Relaxed structures: amorphous Si69Zr24B7 oxide

A learned potential made each cell by melting and quenching, and DFT then relaxed it at 0 K.

A cell of the glass, with its volume free (B2O65Si23Zr8), relaxed in r2SCAN+rVV10:
98
Lattice="11.3211 0 0 0 11.3211 0 0 0 11.3211" pbc="T T T"
O 8.529 10.411 0.131
Si 9.926 2.126 0.152
O 6.153 0.254 0.255
O 8.397 1.687 0.371
Si 4.617 0.614 0.521
Si 7.943 6.103 0.577
O 2.379 8.684 0.585
Si 7.667 0.271 0.834
O 2.155 2.745 1.068
O 6.948 4.98 1.207
O 11.269 10.142 1.247
O 10.716 2.443 1.51
O 8.916 6.689 1.724
O 4.948 6.467 2.011
O 4.223 0.78 2.141
Zr 1.326 9.063 2.201
O 4.713 3.842 2.263
Si 5.749 5.07 2.283
O 7.564 0.232 2.44
O 4.35 9.482 2.416
O 11.121 7.835 2.696
Zr 2.988 3.065 2.823
B 10.596 2.32 2.852
Si 9.767 7.075 3.044
Si 3.784 10.842 3.134
O 2.182 10.625 3.201
O 2.42 7.534 3.346
Zr 4.587 7.799 3.358
O 9.402 2.232 3.478
O 2.215 4.784 3.471
O 0.438 2.299 3.63
O 6.391 5.262 3.786
O 10.112 5.687 3.834
O 8.892 8.001 4.08
Zr 7.861 1.216 4.166
O 6.549 2.708 4.22
Si 2.194 6.189 4.242
O 6.285 8.291 4.215
O 3.259 1.937 4.453
O 4.536 10.81 4.579
Si 7.689 8.762 4.798
O 7.912 10.381 4.918
Si 6.511 4.13 4.963
O 3.689 6.363 4.996
Si 0.158 2.392 5.267
Si 10.822 5.45 5.27
O 0.943 6.227 5.266
O 10.965 3.877 5.568
B 2.739 1.619 5.667
O 10.412 1.257 5.777
O 5.227 4.423 5.949
O 7.84 4.377 5.86
O 1.545 2.178 6.047
O 7.53 1.239 6.187
Si 4.146 10.693 6.173
Si 4.432 5.777 6.354
O 3.149 9.44 6.428
O 3.329 0.744 6.544
O 9.85 5.969 6.454
O 7.581 8.521 6.471
O 5.415 7.005 6.75
O 0.429 10.528 6.767
Zr 7.47 10.847 6.931
Si 10.658 0.324 7.121
Si 8.596 5.133 7.068
O 5.489 10.572 7.051
O 3.332 5.531 7.481
Si 6.755 7.509 7.486
O 7.651 6.225 7.791
Zr 1.693 9.387 7.833
O 9.322 10.964 7.758
O 0.685 7.723 8.074
O 11.252 1.389 8.221
O 8.988 4.128 8.275
O 6.51 8.312 8.869
O 10.849 5.617 9.237
O 3.021 9.045 9.326
Zr 3.236 5.763 9.453
Si 0.274 7.032 9.494
O 0.709 10.54 9.507
Si 0.571 0.846 9.587
Si 9.673 4.621 9.668
O 5.052 6.377 9.906
O 1.866 1.652 10.003
O 2.987 3.999 10.149
O 1.662 6.617 10.221
Si 5.913 7.693 10.29
O 10.666 8.051 10.35
O 10.205 3.316 10.443
O 10.7 0.858 10.745
O 8.696 5.378 10.686
Si 2.8 2.613 10.918
Si 3.446 9.307 10.859
Zr 10.393 9.939 10.913
O 4.96 8.736 11.04
O 4.294 2.003 11.098
O 3.58 10.885 11.207
O 7.14 7.358 11.277

A cell of the glass, with its volume free (B2O65Si23Zr8), relaxed in r2SCAN+rVV10:
98
Lattice="11.3132 0 0 0 11.3132 0 0 0 11.3132" pbc="T T T"
O 0.992 1.258 0.198
O 3.359 5.032 0.528
Zr 3.33 8.617 0.537
O 7.791 1.4 0.603
O 6.667 8.311 0.746
O 2.53 10.387 0.782
B 0.27 4.023 0.917
O 8.62 5.069 0.917
O 10.086 0.306 1.247
O 2.084 7.193 1.179
O 10.82 2.973 1.394
Si 0.028 1.436 1.46
Si 2.347 5.679 1.669
B 6 9.064 1.687
O 1.008 4.759 1.787
O 4.712 8.726 1.946
O 6.648 10.137 2.214
Zr 7.804 0.355 2.372
Si 8.308 5.082 2.506
O 0.611 1.007 2.88
O 7.443 3.786 2.909
O 7.441 6.418 2.854
O 3.012 5.646 3.131
O 6.587 1.422 3.452
O 9.626 5.147 3.489
O 4.842 3.422 3.625
O 9.165 0.024 3.78
Si 6.378 2.959 3.819
O 0.309 9.152 3.873
Zr 11.043 11.095 4.178
Si 6.993 6.759 4.377
O 6.585 8.317 4.46
Zr 4.046 4.939 4.618
O 5.696 5.901 4.8
Si 9.678 5.719 5.023
O 10.756 6.917 5.18
O 4.011 8.165 5.29
Si 0.177 8.354 5.258
O 6.711 3.234 5.41
O 8.221 6.343 5.36
Si 5.51 8.777 5.586
O 5.472 10.409 5.593
O 0.336 0.802 5.738
O 10.004 4.512 6.083
O 1.526 8.151 6.099
O 10.717 9.557 6.134
O 2.848 5.867 6.17
O 3.345 0.463 6.399
O 1.102 3.367 6.441
Si 2.972 7.508 6.368
O 4.282 3.705 6.515
Si 4.877 0.089 6.706
Si 5.788 3.052 6.721
O 5.688 1.454 7.019
O 5.987 8.185 7.003
Zr 1.693 1.282 7.064
Si 10.981 3.765 7.118
Si 10.819 10.221 7.625
O 9.554 11.264 7.665
Zr 2.591 4.368 7.809
O 10.364 2.469 7.941
O 3.457 7.783 7.862
O 6.507 3.831 7.956
O 4.999 10.524 8.124
O 0.254 4.849 8.238
O 0.838 11.056 8.184
O 2.327 2.609 8.488
O 10.751 8.935 8.623
Si 9.535 1.236 8.665
Zr 5.167 8.316 8.814
O 8.107 1.732 9.197
O 4.587 4.732 9.397
O 2.288 5.542 9.429
Si 6.166 4.294 9.465
O 7.044 8.618 9.464
O 3.37 0.567 9.665
O 9.545 5.181 9.742
Si 4.749 11.092 9.67
Si 11.171 5.361 9.77
Si 0.308 8.498 9.934
O 10.214 0.561 10.001
O 7.019 5.547 10.042
O 1.852 8.949 9.988
O 0.105 6.922 10.136
O 6.024 0.536 10.205
Si 3.595 5.653 10.367
O 4.267 7.125 10.44
O 4.593 9.648 10.38
Si 7.114 1.682 10.51
O 6.337 3.1 10.516
Zr 1.749 11.085 10.484
Si 8.466 5.787 10.775
O 0.32 4.306 10.889
Si 7.729 8.601 10.896
O 8.774 7.363 10.968
O 11.079 9.65 11.055
O 8.499 10.027 11.188
Si 9.907 10.787 11.168

A cell of the glass, with its volume free (B2O65Si23Zr8), relaxed in r2SCAN+rVV10:
98
Lattice="11.4076 0 0 0 11.4076 0 0 0 11.4076" pbc="T T T"
O 11.179 3.846 0.111
O 9.619 8.492 0.056
O 2.489 8.834 0.179
O 7.275 7.235 0.317
O 6.45 9.909 0.398
O 9.519 5.898 0.549
Si 11.045 5.386 0.631
Zr 2.35 11.124 0.605
Si 6.005 6.398 0.944
Si 8.841 7.355 0.856
O 0.392 11.16 1.015
O 5.984 0.943 1.105
O 3.052 1.487 1.083
Zr 3.18 3.403 1.275
O 4.95 7.452 1.507
O 4.195 10.426 1.595
Si 5.797 10.798 1.569
Zr 3.385 8.554 1.932
O 6.607 5.405 2.091
O 0.184 5.589 2.136
B 0.504 10.391 2.145
O 1.613 3.718 2.391
O 8.849 7.632 2.43
O 1.816 10.009 2.42
O 4.238 4.592 2.507
B 1.105 4.88 2.885
O 10.889 10.035 2.963
O 6.225 10.617 3.137
Si 5.643 4.756 3.263
O 2.974 7.541 3.55
O 6.059 3.274 3.821
Si 8.455 7.755 3.976
O 1.526 5.415 4.066
O 6.975 8.381 4.147
O 0.467 7.849 4.185
Si 11.005 9.183 4.34
Si 1.79 6.974 4.452
O 5.806 5.722 4.591
Si 6.423 9.838 4.558
O 8.413 6.305 4.674
O 9.511 8.716 4.726
O 7.291 1.641 5.444
Si 6.458 3.001 5.383
Si 7.165 5.712 5.525
O 5.091 9.637 5.495
O 0.199 10.118 5.526
O 7.495 10.544 5.532
O 7.495 4.155 5.826
O 2.196 7.06 6.026
O 9.681 0.427 6.147
Si 8.05 0.471 6.238
O 5.142 3.138 6.343
O 0.666 5.099 6.734
Si 10.804 10.801 6.745
O 7.102 6.412 6.98
O 4.84 0.314 7.114
O 3.304 4.948 7.107
Si 2.022 5.9 7.12
Si 4.941 10.09 7.064
O 11.14 2.638 7.465
Si 4.184 3.662 7.543
O 9.579 4.701 7.601
O 0.471 0.222 7.717
Si 11.091 4.231 7.671
O 10.105 9.724 7.697
O 7.688 0.661 7.803
O 3.471 9.79 7.801
O 3.193 2.475 8.031
O 6.085 9.602 8.087
Zr 8.325 5.943 8.479
Zr 3.567 0.617 8.574
Si 11.255 1.466 8.569
O 1.821 6.671 8.602
O 5.051 4.176 8.807
O 10.327 6.823 8.972
O 0.401 4.483 9.137
O 9.857 1.043 9.249
O 8.031 7.836 9.24
Si 8.319 0.522 9.278
Si 0.443 6.89 9.549
Zr 9.794 8.9 9.49
O 0.57 8.537 9.632
Zr 2.763 8.855 9.556
O 0.81 1.977 9.795
O 7.378 4.757 9.754
O 8.296 10.384 9.766
O 4.618 8.32 9.946
O 4.917 0.783 10.03
Zr 6.491 9.005 9.969
O 2.491 10.866 9.966
Si 5.862 4.4 10.17
O 7.467 1.428 10.312
Si 0.887 3.517 10.371
O 2.358 3.868 10.907
Si 6.003 1.511 10.994
O 5.597 3.093 11.142
O 5.292 5.587 11.125
O 0.586 6.3 11.051

A cell of the glass, with its volume free (B4O68Si23Zr8), relaxed in r2SCAN+rVV10:
103
Lattice="11.3519 0 0 0 11.3519 0 0 0 11.3519" pbc="T T T"
O 2.764 3.203 0.043
O 0.414 1.923 0.105
O 9.537 3.337 0.235
O 4.299 7.006 0.591
O 5.189 9.567 0.63
O 7.482 10.884 0.584
Si 1.811 2.265 0.888
O 9.178 8.014 0.916
O 2.278 0.816 1.414
O 5.55 4.839 1.418
Si 6.349 10.235 1.584
O 7.47 2.964 1.843
Si 9.003 3.473 1.763
Si 4.576 6.068 1.906
O 3.059 5.388 1.985
O 9.023 5.053 2.083
B 9.717 8.177 2.148
O 1.274 3.213 2.171
O 10.763 9.055 2.242
O 4.883 2.431 2.315
Si 6.035 3.584 2.322
O 5.727 0.024 2.519
O 7.061 9.115 2.466
O 10.039 2.68 2.751
Si 1.973 0.256 2.917
O 1.421 10.084 2.975
O 0.004 5.75 3.14
O 5.161 6.901 3.101
O 9.307 7.375 3.209
B 0.123 9.673 3.218
Si 4.868 1.122 3.317
Si 0.216 2.616 3.338
Si 9.766 5.81 3.313
O 0.7 1.082 3.53
O 3.38 0.536 3.652
O 6.184 4.154 3.844
Zr 1.814 5.114 3.755
O 2.34 7.04 4.101
Zr 6.407 8.152 4.114
O 10.867 9.925 4.428
O 0.568 3.542 4.575
O 9.181 5.078 4.644
O 5.496 1.673 4.709
O 3.435 4.013 4.803
O 5.144 9.53 4.752
O 7.942 8.903 5.245
O 8.434 2.53 5.416
Zr 5.387 3.52 5.491
O 8.3 11.232 5.505
O 6.393 6.731 5.563
Si 8.806 4.073 5.833
B 8.551 9.909 5.78
O 1.779 5.398 5.967
Zr 2.214 7.387 5.983
Si 11.134 9.679 5.989
O 0.425 8.23 6.213
Si 4.636 9.768 6.251
O 3.621 11.05 6.33
Si 8.2 1.231 6.354
Si 2.866 4.123 6.456
O 7.332 4.537 6.479
O 3.68 2.483 6.61
O 0.736 10.827 6.592
O 3.937 8.352 6.709
O 9.644 9.638 6.743
Si 7.201 6.208 6.83
O 9.947 4.046 6.95
O 4.207 4.972 6.972
O 8.713 6.76 7.018
O 6.775 1.348 7.146
Si 3.455 1.019 7.28
O 5.87 10.172 7.261
O 9.308 1.165 7.522
O 1.802 3.679 7.652
B 0.923 0.142 7.768
O 2.006 0.917 7.976
Si 6.015 0.218 8.081
Zr 0.078 4.313 8.184
O 6.358 6.397 8.178
O 2.286 7.092 8.159
Zr 9.717 7.856 8.332
O 4.585 0.853 8.44
O 11.219 6.298 8.423
Zr 4.402 6.652 8.425
O 11.328 0.114 8.751
Si 10.046 1.036 8.923
O 0.127 8.628 9.037
Si 1.03 7.297 9.171
O 10.481 2.593 9.272
O 6.828 11.274 9.414
O 4.666 8.204 9.687
O 3.822 5.361 9.796
O 8.972 6.888 9.885
O 8.47 9.3 10.018
O 9.208 0.502 10.177
O 0.46 4.36 10.346
Si 7.983 10.831 10.425
O 1.448 6.814 10.634
Si 10.905 3.098 10.804
Si 8.305 7.885 10.948
Zr 2.552 5.219 11.204
O 6.757 7.622 11.243
Si 5.208 8.15 11.185

A cell of the glass, with its volume free (B2O65Si23Zr8), relaxed in r2SCAN+rVV10:
98
Lattice="11.0289 0 0 0 11.0289 0 0 0 11.0289" pbc="T T T"
O 0.341 6.111 0.267
O 3.358 0.377 0.415
O 5.509 2.063 0.604
O 9.297 8.1 0.782
O 0.842 0.512 0.999
O 5.3 8.164 0.997
O 0.66 9.078 0.997
O 8.969 2.983 1.325
O 5.888 10.76 1.372
Zr 10.865 7.369 1.729
Zr 10.209 10.39 1.671
Si 5.78 1.254 2.036
O 2.356 3.289 1.963
Zr 2.568 1.329 2.075
Si 5.877 9.233 2.084
O 0.234 4.172 2.417
B 1.603 4.299 2.42
O 7.054 4.308 2.421
O 7.379 9.07 2.618
Si 8.07 3.095 2.658
O 7.169 1.731 2.772
O 4.457 1.407 2.877
O 2.164 5.479 2.938
O 9.607 6.146 2.93
O 4.725 5.037 3.05
O 10.107 8.78 3.098
O 10.132 0.669 3.209
O 4.758 9.244 3.265
Si 10.275 4.788 3.546
Si 6.258 5.167 3.544
O 6.768 6.677 3.571
O 2.053 0.43 3.71
O 9.084 3.63 3.887
Si 3.478 5.531 3.926
Zr 8.359 7.816 3.905
O 3.777 7.015 4.449
Si 4.127 8.586 4.605
O 0.235 5.224 4.739
Si 10.463 0.756 4.79
O 2.645 9.182 4.868
O 6.488 4.485 5.002
Si 1.943 10.612 5.077
O 0.258 2.149 5.215
O 3.376 4.55 5.218
O 0.341 10.54 5.336
O 7.788 8.741 5.525
O 9.073 0.724 5.584
O 8.946 6.087 5.592
O 5.137 8.889 5.824
Zr 8 4.187 6.243
O 2.674 0.264 6.342
Si 6.588 9.307 6.441
Zr 10.668 5.974 6.472
O 6.75 10.932 6.536
Si 0.389 2.939 6.641
Si 3.094 4.136 6.744
Si 8.048 0.836 6.82
O 10.05 3.791 6.8
O 1.437 4.242 6.835
O 7.584 2.376 6.888
O 0.061 7.88 6.962
O 3.426 2.607 7.148
Si 2.551 1.281 7.576
O 1 1.858 7.711
O 3.849 5.124 7.798
O 6.698 8.74 7.935
O 8.108 5.12 8.008
O 8.881 0.363 8.168
Si 0.136 8.518 8.464
O 10.693 5.605 8.712
O 3.098 0.542 8.927
O 0.71 9.968 8.873
O 9.686 8.298 9.138
O 5.473 2.068 9.197
Si 9.156 5.135 9.209
O 1.228 7.525 9.217
B 6.543 9.168 9.258
Si 3.731 5.332 9.418
O 5.068 9.281 9.644
O 6.876 10.617 9.557
Si 8.397 0.214 9.71
O 2.153 5.116 9.721
Si 0.873 6.074 9.796
O 9.555 3.728 9.896
O 4.321 6.745 9.906
Zr 4.867 0.396 10.07
O 7.231 8.355 10.188
O 8.023 1.642 10.32
O 4.479 4.212 10.297
O 8.668 6.17 10.318
Si 8.706 7.79 10.334
Si 5.664 3.149 10.384
O 7.061 3.918 10.616
Zr 1.712 10.268 10.629
Si 4.405 8.163 10.671
Si 8.442 3.071 10.836
O 9.339 10.603 10.846
O 2.959 8.764 10.941

A cell of the glass, with its volume free (B2O65Si23Zr8), relaxed in r2SCAN+rVV10:
98
Lattice="11.5894 0 0 0 11.5894 0 0 0 11.5894" pbc="T T T"
Si 9.612 3.07 0.023
O 3.716 10.294 0.017
O 5.829 4.958 0.068
O 8.088 3.59 0.277
O 8.812 8.857 0.283
O 6.239 9.602 0.256
Si 7.356 4.994 0.567
Si 7.753 10.029 0.696
O 10.57 6.805 0.789
Si 9.032 7.333 0.776
O 10.31 2.734 1.449
Si 0.46 10.108 1.417
Si 3.504 10.085 1.612
O 1.638 6.677 1.678
O 11.132 11.362 1.833
Si 0.098 7.132 1.933
O 1.957 10.361 1.97
O 11.522 8.747 2.096
O 7.318 5.287 2.178
O 3.872 8.59 2.156
O 8.448 7.374 2.303
O 7.691 10.354 2.267
O 4.335 11.255 2.338
Zr 10.616 1.346 2.837
B 7.572 6.476 2.82
Zr 3.282 6.804 2.839
O 4.508 5.227 3.01
O 5.135 2.531 3.267
O 11.249 6.383 3.344
O 8.942 0.709 3.585
Si 7.905 11.079 3.693
Zr 4.581 0.73 3.927
Si 5.082 3.997 3.925
O 6.948 6.792 3.999
O 1.711 7.716 4.098
O 6.479 0.05 4.327
O 0.298 1.537 4.34
O 1.891 5.212 4.388
Si 0.755 6.43 4.536
O 6.538 4.308 4.65
O 2.883 1.192 4.84
O 4.141 7.569 4.76
O 8.137 9.951 4.822
O 1.308 10.7 4.811
Zr 2.608 9.286 5.097
O 4.365 10.312 5.1
Si 1.384 0.697 5.208
O 4.021 3.868 5.173
Si 6.954 5.749 5.253
Si 2.715 4.616 5.705
Zr 6.335 9.919 5.728
O 8.374 6.006 5.997
O 0.268 6.444 6.036
Si 4.383 6.911 6.217
O 5.781 6.113 6.336
O 3.169 5.923 6.572
O 1.848 3.699 6.688
O 7.213 8.305 6.693
O 1.108 0.736 6.817
O 1.955 8.529 6.805
Si 8.51 7.289 7.036
O 9.928 8.042 7.084
O 4.545 8.12 7.329
O 6.27 11.068 7.294
Zr 0.115 7.502 7.738
Si 1.914 0.541 8.219
O 2.953 10.882 8.161
Si 1.959 3.433 8.299
O 2.602 1.972 8.543
O 8.029 6.802 8.497
Zr 2.919 8.932 8.583
Zr 6.307 7.768 8.68
Si 6.767 11.028 8.834
O 0.467 3.567 8.922
O 11.103 6.046 8.904
O 0.635 9.238 8.936
O 7.988 0.479 9.043
O 2.911 4.542 9.004
O 2.234 7.109 9.214
O 7.192 9.503 9.209
O 0.91 0.212 9.453
O 5.519 6.25 9.681
O 4.652 8.872 9.76
O 10.151 10.821 9.832
Si 11.497 4.793 9.855
Si 0.127 10.456 9.902
O 5.56 11.354 9.909
Si 2.526 5.739 10.054
Si 9.043 0.329 10.264
O 9.654 1.757 10.664
O 10.335 4.258 10.805
O 1.156 5.285 10.787
B 5.048 5.685 10.805
Si 5.097 10.068 10.786
O 3.712 5.842 11.158
O 0.526 9.986 11.398
O 8.136 6.282 11.514
O 8.234 11.379 11.56
